Relaxed structures: Fd-3m HfMo2(111) on P-6m2 WN(0001)

4 cells of HfMo2(111) on 13 of WN(0001), with [01-1] along [7-5-20]; the film is strained by −3.8% and −3.8% in the plane and +3.2% along its normal. The learned potential PET-MAD placed the film on the substrate, for up to three pairs of terminations. DFT then relaxed up to 6 Å on each side of the interface, with the rest of the substrate held and the rest of the film rigid, and the same atoms of each slab alone.

The interface (24 Hf, 48 Mo, 52 N and 52 W atoms), relaxed in r2SCAN+rVV10:
176
Lattice="-2.8449 9.855 0 -7.1122 -7.3912 0 0 0 38.4" pbc="T T F"
N -7.106 -5.744 7.346
N -5.683 -3.28 7.346
N -7.106 -0.817 7.346
N -4.261 -0.817 7.346
N -1.416 -0.817 7.346
N -8.528 1.647 7.346
N -5.683 1.647 7.346
N -2.838 1.647 7.346
N -7.106 4.111 7.346
N -4.261 4.111 7.346
N -1.416 4.111 7.346
N -5.683 6.575 7.346
N -2.838 6.575 7.346
W -5.684 -4.923 8.476
W -7.107 -2.46 8.476
W -4.262 -2.46 8.476
W -8.529 0.004 8.476
W -5.684 0.004 8.476
W -2.84 0.004 8.476
W -9.952 2.468 8.476
W -7.107 2.468 8.476
W -4.262 2.468 8.476
W -1.417 2.468 8.476
W -5.684 4.932 8.476
W -2.84 4.932 8.476
W -4.262 7.395 8.476
N -7.11 -5.746 10.014
N -5.687 -3.283 10.014
N -7.11 -0.819 10.014
N -4.265 -0.819 10.014
N -1.42 -0.819 10.014
N -8.532 1.645 10.014
N -5.687 1.645 10.014
N -2.842 1.645 10.014
N -7.11 4.109 10.014
N -4.265 4.109 10.014
N -1.42 4.109 10.014
N -5.687 6.572 10.014
N -2.842 6.572 10.014
W -7.111 -7.389 11.384
W -5.688 -4.925 11.384
W -7.111 -2.462 11.384
W -4.266 -2.462 11.384
W -8.533 0.002 11.384
W -5.688 0.002 11.384
W -2.844 0.002 11.384
W -7.111 2.466 11.384
W -4.266 2.466 11.384
W -1.421 2.466 11.384
W -5.688 4.93 11.384
W -2.844 4.93 11.384
W -4.266 7.393 11.384
N -7.105 -5.752 12.817
N -5.681 -3.28 12.802
N -7.114 -0.809 12.799
N -4.258 -0.808 12.819
N -1.42 -0.814 12.825
N -2.847 1.635 12.81
N -8.539 1.655 12.814
N -5.688 1.66 12.822
N -7.096 4.106 12.821
N -4.273 4.102 12.823
N -1.426 4.109 12.8
N -5.678 6.575 12.814
N -2.852 6.576 12.818
W -5.657 -4.914 14.239
W -4.258 -2.459 14.235
W -8.532 0.01 14.237
W -5.706 0.027 14.234
W -1.426 2.465 14.233
W -2.851 4.906 14.239
W -7.107 -2.459 14.268
W -2.817 0.001 14.297
W -7.115 2.463 14.268
W -4.254 2.47 14.277
W -5.686 4.934 14.272
W -4.27 7.422 14.291
W -2.859 9.838 14.3
N -5.666 -3.268 15.53
N -7.122 -0.805 15.529
N -1.414 4.093 15.532
N -2.809 1.663 15.648
N -7.067 -5.751 15.654
N -4.272 -0.776 15.652
N -8.535 1.619 15.659
N -5.69 1.669 15.667
N -7.089 4.099 15.658
N -4.278 4.098 15.67
N -2.863 6.542 15.652
N -5.7 6.592 15.655
N -1.421 -0.818 15.798
W -5.631 -4.823 17.075
W -4.335 -2.376 17.096
W -8.549 -0.103 17.097
W -5.797 -0.001 17.078
W -1.302 2.517 17.096
W -2.776 4.838 17.077
W -2.897 0.039 17.196
W -7.126 2.445 17.155
W -4.226 2.448 17.16
W -9.9 2.504 17.183
W -5.692 4.962 17.157
W -4.25 7.322 17.188
W -7.11 -2.462 18.205
Mo -5.754 1.815 19.446
Mo -4.386 3.979 19.431
Mo -6.941 4.069 19.445
Mo -6.607 -5.043 19.486
Mo -4.612 -3.303 19.501
Mo -2.77 -1.466 19.494
Mo -5.144 -0.74 19.489
Mo -7.641 0.128 19.504
Mo -1.297 0.653 19.489
Mo -1.978 3.175 19.505
Mo -2.469 5.773 19.495
Mo -3.052 8.187 19.481
Hf -7.114 -2.474 21.212
Hf -3.563 1.214 21.227
Hf -8.543 2.466 21.236
Hf -4.973 6.155 21.236
Mo -5.01 -4.546 21.755
Mo -1.428 -0.826 21.819
Mo -6.371 0.392 21.76
Mo -2.853 4.135 21.752
Hf -4.268 -1.671 22.328
Hf -0.737 2.062 22.327
Hf -5.691 3.281 22.33
Hf -2.111 6.99 22.324
Mo -6.048 -3.497 24.022
Mo -6.759 -1.038 24.022
Mo -2.502 0.203 24.033
Mo -4.991 0.818 24.02
Mo -7.464 1.435 24.026
Mo -3.209 2.668 24.021
Mo -8.182 3.901 24.018
Mo -1.428 4.514 24.022
Mo -3.913 5.122 24.018
Mo -6.405 5.735 24.026
Mo -4.625 7.585 24.029
Mo -2.842 9.445 24.031
Hf -4.273 -1.654 25.727
Hf -0.717 2.042 25.727
Hf -5.696 3.273 25.727
Hf -2.14 6.969 25.727
Mo -7.118 -2.476 26.273
Mo -3.562 1.219 26.273
Mo -8.54 2.451 26.273
Mo -4.984 6.147 26.273
Hf -4.986 -4.526 26.82
Hf -1.43 -0.83 26.82
Hf -6.409 0.402 26.82
Hf -2.853 4.098 26.82
Mo -6.762 -6.373 28.497
Mo -7.474 -3.911 28.502
Mo -3.206 -2.677 28.497
Mo -5.693 -2.06 28.496
Mo -8.185 -1.446 28.497
Mo -3.918 -0.216 28.502
Mo -8.896 1.016 28.502
Mo -2.137 1.636 28.496
Mo -4.629 2.25 28.497
Mo -7.116 2.867 28.496
Mo -5.34 4.712 28.502
Mo -3.56 6.563 28.496
Hf -4.985 -4.516 30.165
Hf -1.429 -0.821 30.165
Hf -6.407 0.411 30.165
Hf -2.851 4.107 30.165
Mo -4.269 -1.645 30.73
Mo -0.713 2.051 30.73
Mo -5.692 3.283 30.73
Mo -2.136 6.978 30.73
Hf -7.12 -2.463 31.174
Hf -3.564 1.233 31.174
Hf -8.542 2.464 31.174
Hf -4.986 6.16 31.174

The strained slab of Fd-3m HfMo2(111) alone (24 Hf and 48 Mo atoms), relaxed in r2SCAN+rVV10:
72
Lattice="-2.8449 9.855 0 -7.1122 -7.3912 0 0 0 25.6" pbc="T T F"
Mo -6.39 -5.06 6.964
Mo -4.735 -3.035 6.958
Mo -2.836 -1.365 6.963
Mo -5.228 -0.593 6.979
Mo -7.815 -0.133 6.963
Mo -1.179 0.661 6.958
Mo -6.158 1.893 6.958
Mo -1.671 3.102 6.978
Mo -4.257 3.562 6.964
Mo -6.649 4.335 6.978
Mo -2.602 5.587 6.958
Mo -3.094 8.03 6.979
Hf -7.109 -2.479 8.548
Hf -3.553 1.217 8.548
Hf -8.532 2.449 8.548
Hf -4.976 6.145 8.548
Mo -4.976 -4.535 9.188
Mo -1.42 -0.839 9.188
Mo -6.398 0.392 9.188
Mo -2.842 4.088 9.188
Hf -4.264 -1.652 9.681
Hf -0.708 2.044 9.681
Hf -5.687 3.276 9.681
Hf -2.131 6.971 9.681
Mo -6.047 -3.501 11.399
Mo -6.76 -1.045 11.399
Mo -2.491 0.195 11.398
Mo -4.973 0.805 11.403
Mo -7.47 1.427 11.398
Mo -3.204 2.65 11.399
Mo -8.183 3.882 11.399
Mo -1.417 4.5 11.403
Mo -3.914 5.122 11.399
Mo -6.396 5.732 11.403
Mo -4.627 7.578 11.399
Mo -2.84 9.428 11.403
Hf -4.27 -1.662 13.112
Hf -0.714 2.034 13.112
Hf -5.693 3.266 13.112
Hf -2.137 6.961 13.112
Mo -7.115 -2.484 13.657
Mo -3.558 1.212 13.657
Mo -8.537 2.444 13.657
Mo -4.981 6.139 13.657
Hf -4.983 -4.533 14.204
Hf -1.427 -0.838 14.204
Hf -6.406 0.394 14.204
Hf -2.849 4.09 14.204
Mo -6.759 -6.381 15.881
Mo -7.471 -3.919 15.886
Mo -3.203 -2.685 15.881
Mo -5.69 -2.068 15.88
Mo -8.182 -1.453 15.881
Mo -3.914 -0.223 15.886
Mo -8.893 1.009 15.886
Mo -2.134 1.628 15.88
Mo -4.625 2.242 15.881
Mo -7.112 2.86 15.88
Mo -5.337 4.704 15.886
Mo -3.556 6.556 15.88
Hf -4.982 -4.524 17.549
Hf -1.425 -0.828 17.549
Hf -6.404 0.403 17.549
Hf -2.848 4.099 17.549
Mo -4.266 -1.653 18.114
Mo -0.71 2.043 18.114
Mo -5.688 3.275 18.114
Mo -2.132 6.971 18.114
Hf -7.116 -2.47 18.558
Hf -3.56 1.225 18.558
Hf -8.539 2.457 18.558
Hf -4.983 6.153 18.558

The interface (24 Hf, 48 Mo, 52 N and 52 W atoms), relaxed in r2SCAN+rVV10:
176
Lattice="-2.8449 9.855 0 -7.1122 -7.3912 0 0 0 38.4" pbc="T T F"
N -7.106 -5.744 7.485
N -5.683 -3.28 7.485
N -7.106 -0.817 7.485
N -4.261 -0.817 7.485
N -1.416 -0.817 7.485
N -8.528 1.647 7.485
N -5.683 1.647 7.485
N -2.838 1.647 7.485
N -7.106 4.111 7.485
N -4.261 4.111 7.485
N -1.416 4.111 7.485
N -5.683 6.575 7.485
N -2.838 6.575 7.485
W -5.684 -4.923 8.614
W -7.107 -2.46 8.614
W -4.262 -2.46 8.614
W -8.529 0.004 8.614
W -5.684 0.004 8.614
W -2.84 0.004 8.614
W -9.952 2.468 8.614
W -7.107 2.468 8.614
W -4.262 2.468 8.614
W -1.417 2.468 8.614
W -5.684 4.932 8.614
W -2.84 4.932 8.614
W -4.262 7.395 8.614
N -7.11 -5.746 10.152
N -5.687 -3.283 10.152
N -7.11 -0.819 10.152
N -4.265 -0.819 10.152
N -1.42 -0.819 10.152
N -8.532 1.645 10.152
N -5.687 1.645 10.152
N -2.842 1.645 10.152
N -7.11 4.109 10.152
N -4.265 4.109 10.152
N -1.42 4.109 10.152
N -5.687 6.572 10.152
N -2.842 6.572 10.152
W -7.111 -7.389 11.522
W -5.688 -4.925 11.522
W -7.111 -2.462 11.522
W -4.266 -2.462 11.522
W -8.533 0.002 11.522
W -5.688 0.002 11.522
W -2.844 0.002 11.522
W -7.111 2.466 11.522
W -4.266 2.466 11.522
W -1.421 2.466 11.522
W -5.688 4.93 11.522
W -2.844 4.93 11.522
W -4.266 7.393 11.522
N -5.7 -3.289 12.946
N -4.276 -0.815 12.943
N -1.413 -0.823 12.945
N -2.837 1.66 12.944
N -7.112 -5.744 12.961
N -7.11 -0.815 12.96
N -8.52 1.647 12.95
N -5.686 1.65 12.963
N -7.108 4.112 12.959
N -4.269 4.128 12.955
N -1.42 4.115 12.96
N -5.691 6.577 12.96
N -2.841 6.576 12.965
W -5.669 -4.944 14.401
W -7.135 -2.451 14.421
W -4.307 -2.465 14.382
W -8.512 -0.006 14.423
W -5.694 0 14.379
W -2.84 0.008 14.414
W -9.934 2.435 14.383
W -7.102 2.496 14.401
W -4.243 2.507 14.381
W -1.425 2.48 14.377
W -5.72 4.937 14.403
W -2.839 4.95 14.417
W -4.263 7.4 14.383
N -4.28 -0.824 15.677
N -1.407 -0.817 15.682
N -2.844 1.665 15.682
N -7.042 -5.803 15.775
N -5.737 -3.299 15.762
N -8.487 1.623 15.773
N -5.661 1.741 15.773
N -1.449 4.135 15.843
N -4.265 4.167 15.766
N -5.783 6.549 15.783
N -2.814 6.598 15.84
N -7.117 -0.846 15.858
N -7.112 4.116 15.892
W -5.602 0.076 17.128
W -1.407 2.363 17.134
W -4.371 7.443 17.132
W -5.737 -4.924 17.294
W -4.351 -2.422 17.259
W -7.072 2.425 17.29
W -4.198 2.523 17.261
W -5.674 4.987 17.295
W -2.824 9.783 17.266
W -7.16 -2.451 17.379
W -8.503 -0.029 17.384
W -2.823 4.983 17.371
W -2.849 0.005 18.078
Mo -7.256 -6.429 19.634
Mo -3.389 -2.826 19.631
Hf -5.593 -0.922 19.584
Mo -5.025 1.89 19.632
Hf -2.289 2.855 19.585
Hf -7.117 4.111 19.558
Hf -3.52 7.954 19.587
Mo -8.544 -1.632 19.743
Hf -6.413 -3.691 20.267
Hf -7.821 1.243 20.259
Hf -4.277 4.953 20.277
Hf -2.849 0.011 20.767
Mo -4.631 -1.889 22.148
Mo -7.129 -1.231 22.099
Mo -5.366 0.641 22.127
Mo -1.042 1.878 22.124
Mo -3.606 2.496 22.147
Mo -6.061 3.081 22.069
Mo -8.547 3.713 22.071
Mo -1.788 4.333 22.102
Mo -6.75 5.554 22.073
Mo -2.479 6.784 22.095
Mo -4.984 7.372 22.132
Mo -3.172 9.274 22.152
Hf -6.403 -3.692 23.78
Hf -7.828 1.247 23.777
Hf -4.282 4.934 23.778
Hf -2.853 0.008 23.863
Mo -5.712 -0.808 24.384
Mo -2.132 2.902 24.383
Mo -7.123 4.116 24.377
Mo -3.554 7.796 24.384
Hf -7.117 -6.554 24.965
Hf -3.561 -2.859 24.965
Hf -8.539 -1.627 24.965
Hf -4.983 2.069 24.965
Mo -5.342 -4.71 26.622
Mo -7.828 -4.086 26.62
Mo -6.045 -2.243 26.622
Mo -1.786 -1.015 26.622
Mo -4.272 -0.391 26.62
Mo -6.764 0.217 26.622
Mo -9.251 0.841 26.62
Mo -2.489 1.452 26.622
Mo -7.467 2.684 26.622
Mo -3.208 3.913 26.622
Mo -5.695 4.537 26.62
Mo -3.911 6.38 26.622
Hf -7.119 -6.555 28.301
Hf -3.562 -2.859 28.301
Hf -8.541 -1.627 28.301
Hf -4.985 2.068 28.301
Mo -6.406 -3.68 28.843
Mo -2.85 0.016 28.843
Mo -7.829 1.247 28.843
Mo -4.273 4.943 28.843
Hf -5.696 -0.805 29.392
Hf -2.14 2.89 29.392
Hf -7.118 4.122 29.392
Hf -3.562 7.818 29.392
Mo -6.994 -5.106 31.024
Mo -4.871 -3.491 31.024
Mo -7.335 -2.46 31.018
Mo -3.438 -1.41 31.024
Mo -8.416 -0.178 31.024
Mo -1.315 0.204 31.024
Mo -3.779 1.236 31.018
Mo -6.293 1.436 31.024
Mo -8.758 2.468 31.018
Mo -4.86 3.517 31.024
Mo -2.737 5.132 31.024
Mo -5.202 6.163 31.018

The strained slab of Fd-3m HfMo2(111) alone (24 Hf and 48 Mo atoms), relaxed in r2SCAN+rVV10:
72
Lattice="-2.8449 9.855 0 -7.1122 -7.3912 0 0 0 25.6" pbc="T T F"
Hf -5.722 -0.831 6.983
Hf -2.166 2.864 6.983
Hf -7.145 4.097 6.982
Hf -3.588 7.792 6.983
Mo -7.142 -6.567 7.366
Mo -3.585 -2.871 7.366
Mo -8.563 -1.64 7.366
Mo -5.007 2.056 7.367
Hf -6.426 -3.681 8.042
Hf -2.87 0.015 8.043
Hf -7.848 1.246 8.042
Hf -4.291 4.942 8.042
Mo -4.652 -1.842 9.663
Mo -7.136 -1.228 9.664
Mo -5.362 0.619 9.66
Mo -1.096 1.854 9.663
Mo -3.58 2.469 9.664
Mo -6.074 3.086 9.662
Mo -8.558 3.699 9.663
Mo -1.805 4.315 9.66
Mo -6.784 5.546 9.659
Mo -2.518 6.781 9.663
Mo -5.002 7.396 9.663
Mo -3.229 9.242 9.66
Hf -6.429 -3.697 11.338
Hf -2.873 -0.001 11.338
Hf -7.852 1.231 11.338
Hf -4.295 4.927 11.338
Mo -5.716 -0.82 11.922
Mo -2.159 2.876 11.922
Mo -7.138 4.108 11.921
Mo -3.582 7.804 11.922
Hf -7.138 -6.569 12.504
Hf -3.582 -2.874 12.504
Hf -8.56 -1.642 12.504
Hf -5.004 2.054 12.504
Mo -5.363 -4.726 14.16
Mo -7.85 -4.101 14.159
Mo -6.066 -2.259 14.16
Mo -1.807 -1.03 14.16
Mo -4.293 -0.406 14.159
Mo -6.785 0.202 14.16
Mo -9.272 0.826 14.159
Mo -2.51 1.437 14.16
Mo -7.488 2.669 14.16
Mo -3.229 3.898 14.16
Mo -5.716 4.522 14.159
Mo -3.932 6.364 14.16
Hf -7.14 -6.57 15.839
Hf -3.584 -2.874 15.839
Hf -8.562 -1.643 15.839
Hf -5.006 2.053 15.839
Mo -6.428 -3.695 16.381
Mo -2.871 0 16.381
Mo -7.85 1.232 16.381
Mo -4.294 4.928 16.381
Hf -5.717 -0.821 16.93
Hf -2.161 2.875 16.93
Hf -7.139 4.107 16.93
Hf -3.583 7.803 16.93
Mo -7.015 -5.121 18.562
Mo -4.892 -3.506 18.562
Mo -7.357 -2.475 18.557
Mo -3.459 -1.426 18.562
Mo -8.438 -0.194 18.562
Mo -1.336 0.189 18.562
Mo -3.801 1.221 18.557
Mo -6.315 1.421 18.562
Mo -8.779 2.452 18.557
Mo -4.881 3.502 18.562
Mo -2.759 5.117 18.562
Mo -5.223 6.148 18.557

The interface (24 Hf, 48 Mo, 52 N and 52 W atoms), relaxed in r2SCAN+rVV10:
176
Lattice="-2.8449 9.855 0 -7.1122 -7.3912 0 0 0 35.84" pbc="T T F"
W -7.106 -7.385 6.564
W -5.683 -4.921 6.564
W -7.106 -2.457 6.564
W -4.261 -2.457 6.564
W -8.528 0.006 6.564
W -5.683 0.006 6.564
W -2.838 0.006 6.564
W -7.106 2.47 6.564
W -4.261 2.47 6.564
W -1.416 2.47 6.564
W -5.683 4.934 6.564
W -2.838 4.934 6.564
W -4.261 7.398 6.564
N -7.104 -5.744 7.991
N -5.682 -3.28 7.991
N -7.104 -0.817 7.991
N -4.26 -0.817 7.991
N -1.415 -0.817 7.991
N -8.527 1.647 7.991
N -5.682 1.647 7.991
N -2.837 1.647 7.991
N -7.104 4.111 7.991
N -4.26 4.111 7.991
N -1.415 4.111 7.991
N -5.682 6.575 7.991
N -2.837 6.575 7.991
W -5.681 -4.923 9.367
W -7.103 -2.459 9.367
W -4.258 -2.459 9.367
W -8.526 0.005 9.367
W -5.681 0.005 9.367
W -2.836 0.005 9.367
W -9.948 2.469 9.367
W -7.103 2.469 9.367
W -4.258 2.469 9.367
W -1.414 2.469 9.367
W -5.681 4.932 9.367
W -2.836 4.932 9.367
W -4.258 7.396 9.367
N -7.109 -5.747 10.815
N -5.686 -3.283 10.815
N -7.109 -0.82 10.815
N -4.264 -0.82 10.815
N -1.419 -0.82 10.815
N -8.531 1.644 10.815
N -5.686 1.644 10.815
N -2.841 1.644 10.815
N -7.109 4.108 10.815
N -4.264 4.108 10.815
N -1.419 4.108 10.815
N -5.686 6.572 10.815
N -2.841 6.572 10.815
W -7.107 -2.457 12.233
W -4.247 -2.452 12.238
W -8.523 0.025 12.227
W -5.665 0.009 12.233
W -7.098 2.49 12.244
W -5.667 4.93 12.238
W -2.842 4.929 12.241
W -7.118 -7.367 12.274
W -5.68 -4.916 12.254
W -2.803 0.008 12.273
W -4.248 2.486 12.258
W -1.414 2.464 12.279
W -4.259 7.417 12.256
N -5.674 -3.287 13.671
N -7.081 -0.793 13.665
N -4.21 -0.806 13.688
N -8.502 1.7 13.689
N -5.626 1.67 13.679
N -7.08 4.133 13.707
N -4.234 4.135 13.715
N -1.417 4.123 13.684
N -5.661 6.596 13.698
N -2.835 6.626 13.674
N -7.095 -5.718 13.766
N -1.382 -0.769 13.776
N -2.804 1.657 13.769
W -4.261 -2.491 15.088
W -7.108 -2.411 15.078
W -8.471 0.034 15.076
W -5.669 -0.011 15.079
W -7.02 2.493 15.095
W -5.66 4.954 15.11
W -2.851 5 15.094
W -7.062 -7.339 15.187
W -5.663 -4.938 15.158
W -2.8 -0.002 15.189
W -4.203 2.504 15.166
W -1.421 2.49 15.187
W -4.264 7.441 15.159
N -5.74 -3.286 16.345
N -4.29 -0.941 16.346
N -8.352 1.691 16.347
N -1.486 4.252 16.347
N -2.796 6.68 16.35
N -7.079 -0.795 16.359
N -5.592 1.607 16.352
N -7.088 -5.668 16.53
N -1.333 -0.812 16.529
N -2.851 1.631 16.531
N -7.045 4.095 16.452
N -4.219 4.182 16.46
N -5.706 6.587 16.451
Hf -7.441 -3.784 17.888
Hf -4.328 0.377 17.893
Hf -9.477 0.993 17.891
Hf -5.662 4.954 17.981
Mo -4.792 -2.672 18.096
Mo -1.402 0.835 18.119
Mo -6.612 2.118 18.098
Mo -2.738 5.531 18.095
Hf -7.086 -0.807 18.814
Hf -5.669 -5.837 18.902
Hf -2.192 -1.984 18.912
Hf -3.442 2.938 18.903
Mo -3.89 -3.871 20.517
Mo -6.316 -3.261 20.503
Mo -4.604 -1.375 20.494
Mo -0.368 -0.219 20.515
Mo -2.831 0.464 20.511
Mo -5.354 1.085 20.505
Mo -7.846 1.623 20.494
Mo -1.008 2.255 20.512
Mo -6.04 3.489 20.514
Mo -1.704 4.713 20.493
Mo -4.221 5.344 20.516
Mo -2.483 7.139 20.505
Hf -5.668 -5.748 22.195
Hf -2.126 -2.033 22.194
Hf -7.091 -0.808 22.18
Hf -3.521 2.897 22.195
Mo -7.806 -3.686 22.787
Mo -4.255 0.002 22.788
Mo -9.223 1.236 22.789
Mo -5.668 4.93 22.791
Hf -4.963 -2.872 23.362
Hf -1.407 0.823 23.362
Hf -6.386 2.055 23.362
Hf -2.83 5.751 23.362
Mo -6.738 -4.718 25.017
Mo -7.457 -2.256 25.019
Mo -3.182 -1.022 25.017
Mo -5.673 -0.413 25.019
Mo -8.16 0.21 25.017
Mo -3.901 1.44 25.019
Mo -8.88 2.672 25.019
Mo -2.116 3.282 25.019
Mo -4.604 3.905 25.017
Mo -7.095 4.514 25.019
Mo -5.324 6.367 25.019
Mo -3.539 8.21 25.019
Hf -4.965 -2.871 26.698
Hf -1.409 0.824 26.698
Hf -6.387 2.056 26.698
Hf -2.831 5.752 26.698
Mo -5.675 -5.746 27.24
Mo -2.119 -2.051 27.24
Mo -7.098 -0.819 27.24
Mo -3.541 2.877 27.24
Hf -7.809 -3.692 27.789
Hf -4.253 0.003 27.789
Hf -9.231 1.235 27.789
Hf -5.675 4.931 27.789
Mo -7.204 -5.95 29.421
Mo -5.083 -4.331 29.416
Mo -3.648 -2.255 29.421
Mo -6.166 -2.054 29.421
Mo -8.626 -1.023 29.421
Mo -1.527 -0.636 29.416
Mo -6.505 0.596 29.416
Mo -2.61 1.642 29.421
Mo -5.07 2.673 29.421
Mo -7.589 2.874 29.421
Mo -2.949 4.292 29.416
Mo -4.033 6.569 29.421
